Relaxed surfaces of Tm4GaS2 (Cmcm)

Miller indices refer to the conventional cell with roughly a = 3.8 Å, b = 12.7 Å, c = 13.1 Å. A slab's termination, or an adsorbate's site, needn't be the most stable one. Unless it was free, the lattice is the bulk crystal's, which may come from another functional.

A (130) slab (6 Ga, 12 S and 24 Tm atoms), relaxed in RPBE:
42
Lattice="8.6586 0 0 0 13.2493 0 0 0 22.897" pbc="T T F"
Ga 8.419 9.937 7.579
Tm 2.696 9.937 8.007
S 3.503 7.387 8.153
Tm 6.123 8.235 8.177
Tm 6.123 11.639 8.177
S 3.503 12.487 8.153
Tm 0.927 0.018 8.714
S 6.98 0.863 8.663
S 6.98 5.761 8.663
Tm 0.927 6.607 8.714
Tm 4.366 1.568 9.198
Ga 1.96 3.312 9.226
Tm 4.366 5.057 9.198
Tm 7.677 3.312 9.538
Tm 0.184 9.937 10.503
Ga 5.871 9.937 10.524
Tm 3.442 8.238 10.973
Tm 3.442 11.636 10.973
S 0.843 7.401 11.187
S 0.843 12.473 11.187
Tm 6.929 0 11.449
Tm 6.929 6.625 11.449
S 4.356 0.776 11.71
S 4.356 5.849 11.71
Tm 1.757 1.613 11.924
Tm 1.757 5.012 11.924
Tm 5.015 3.312 12.394
Ga 7.987 3.312 12.373
Tm 6.181 9.937 13.359
Tm 0.833 8.193 13.699
Ga 3.239 9.937 13.671
Tm 0.833 11.681 13.699
Tm 4.272 6.642 14.183
S 6.878 7.488 14.234
S 6.878 12.386 14.234
Tm 4.272 13.232 14.183
S 1.696 0.762 14.744
Tm 7.735 1.61 14.72
Tm 7.735 5.015 14.72
S 1.696 5.862 14.744
Tm 2.503 3.312 14.89
Ga 5.439 3.312 15.318

A (130) slab with H added as an adsorbate (6 Ga, 1 H, 12 S and 24 Tm atoms), relaxed in RPBE with the first 24 atoms held:
43
Lattice="8.6586 0 0 0 13.2493 0 0 0 22.897" pbc="T T F"
Ga 8.419 9.937 6.329
Tm 2.696 9.937 6.757
S 3.503 7.387 6.903
Tm 6.123 8.235 6.927
Tm 6.123 11.639 6.927
S 3.503 12.487 6.903
S 6.98 0.863 7.413
S 6.98 5.761 7.413
Tm 0.927 0.018 7.464
Tm 0.927 6.607 7.464
Tm 4.366 1.568 7.948
Tm 4.366 5.057 7.948
Ga 1.96 3.312 7.976
Tm 7.677 3.312 8.288
Tm 0.184 9.937 9.253
Ga 5.871 9.937 9.274
Tm 3.442 8.238 9.723
Tm 3.442 11.636 9.723
S 0.843 7.401 9.937
S 0.843 12.473 9.937
Tm 6.929 0 10.199
Tm 6.929 6.625 10.199
S 4.356 0.776 10.46
S 4.356 5.849 10.46
Tm 1.755 1.612 10.676
Tm 1.755 5.013 10.677
Ga 7.987 3.313 11.124
Tm 5.024 3.312 11.164
Tm 6.185 9.937 12.122
Tm 0.818 8.205 12.443
Ga 3.235 9.938 12.418
Tm 0.818 11.669 12.443
Tm 4.286 0.039 12.947
Tm 4.286 6.585 12.947
S 6.864 7.458 12.987
S 6.864 12.416 12.987
S 1.706 0.735 13.486
Tm 7.767 1.659 13.504
Tm 7.768 4.967 13.504
S 1.707 5.891 13.487
Tm 2.411 3.313 13.665
Ga 5.38 3.315 14.069
H 0.263 3.313 14.432

A (130) slab with H added as an adsorbate (6 Ga, 1 H, 12 S and 24 Tm atoms), relaxed in RPBE with the first 24 atoms held:
43
Lattice="8.6586 0 0 0 13.2493 0 0 0 22.897" pbc="T T F"
Ga 8.419 9.937 6.329
Tm 2.696 9.937 6.757
S 3.503 7.387 6.903
Tm 6.123 8.235 6.927
Tm 6.123 11.639 6.927
S 3.503 12.487 6.903
S 6.98 0.863 7.413
S 6.98 5.761 7.413
Tm 0.927 0.018 7.464
Tm 0.927 6.607 7.464
Tm 4.366 1.568 7.948
Tm 4.366 5.057 7.948
Ga 1.96 3.312 7.976
Tm 7.677 3.312 8.288
Tm 0.184 9.937 9.253
Ga 5.871 9.937 9.274
Tm 3.442 8.238 9.723
Tm 3.442 11.636 9.723
S 0.843 7.401 9.937
S 0.843 12.473 9.937
Tm 6.929 0 10.199
Tm 6.929 6.625 10.199
S 4.356 0.776 10.46
S 4.356 5.849 10.46
Tm 1.753 1.615 10.662
Tm 1.753 5.009 10.662
Tm 5.007 3.312 11.143
Ga 7.98 3.311 11.12
Tm 6.269 9.937 12.145
Ga 3.265 9.937 12.411
Tm 0.788 8.217 12.455
Tm 0.788 11.657 12.455
Tm 4.249 6.675 12.925
Tm 4.248 13.198 12.924
S 6.845 7.433 12.96
S 6.845 12.441 12.96
H 8.369 9.937 13.12
S 1.694 0.749 13.471
Tm 7.74 1.63 13.486
Tm 7.741 4.995 13.485
S 1.694 5.876 13.47
Tm 2.481 3.312 13.634
Ga 5.424 3.314 14.066

A (130) slab with OH added as an adsorbate (6 Ga, 1 H, 1 O, 12 S and 24 Tm atoms), relaxed in RPBE with the first 24 atoms held:
44
Lattice="8.6586 0 0 0 13.2493 0 0 0 22.897" pbc="T T F"
Ga 8.419 9.937 6.329
Tm 2.696 9.937 6.757
S 3.503 7.387 6.903
Tm 6.123 8.235 6.927
Tm 6.123 11.639 6.927
S 3.503 12.487 6.903
S 6.98 0.863 7.413
S 6.98 5.761 7.413
Tm 0.927 0.018 7.464
Tm 0.927 6.607 7.464
Tm 4.366 1.568 7.948
Tm 4.366 5.057 7.948
Ga 1.96 3.312 7.976
Tm 7.677 3.312 8.288
Tm 0.184 9.937 9.253
Ga 5.871 9.937 9.274
Tm 3.442 8.238 9.723
Tm 3.442 11.636 9.723
S 0.843 7.401 9.937
S 0.843 12.473 9.937
Tm 6.929 0 10.199
Tm 6.929 6.625 10.199
S 4.356 0.776 10.46
S 4.356 5.849 10.46
Tm 1.751 1.615 10.677
Tm 1.752 5.01 10.677
Ga 7.988 3.313 11.136
Tm 5.028 3.312 11.167
Tm 6.192 9.937 12.122
Tm 0.824 8.217 12.434
Ga 3.246 9.939 12.419
Tm 0.822 11.658 12.434
Tm 4.297 0.034 12.946
Tm 4.3 6.585 12.948
S 6.874 7.453 12.986
S 6.873 12.422 12.987
S 1.719 0.716 13.458
Tm 7.751 1.663 13.527
Tm 7.755 4.965 13.526
S 1.72 5.909 13.459
Tm 2.413 3.312 13.686
Ga 5.342 3.319 14.074
O 0.292 3.312 14.743
H 0.111 3.313 15.697
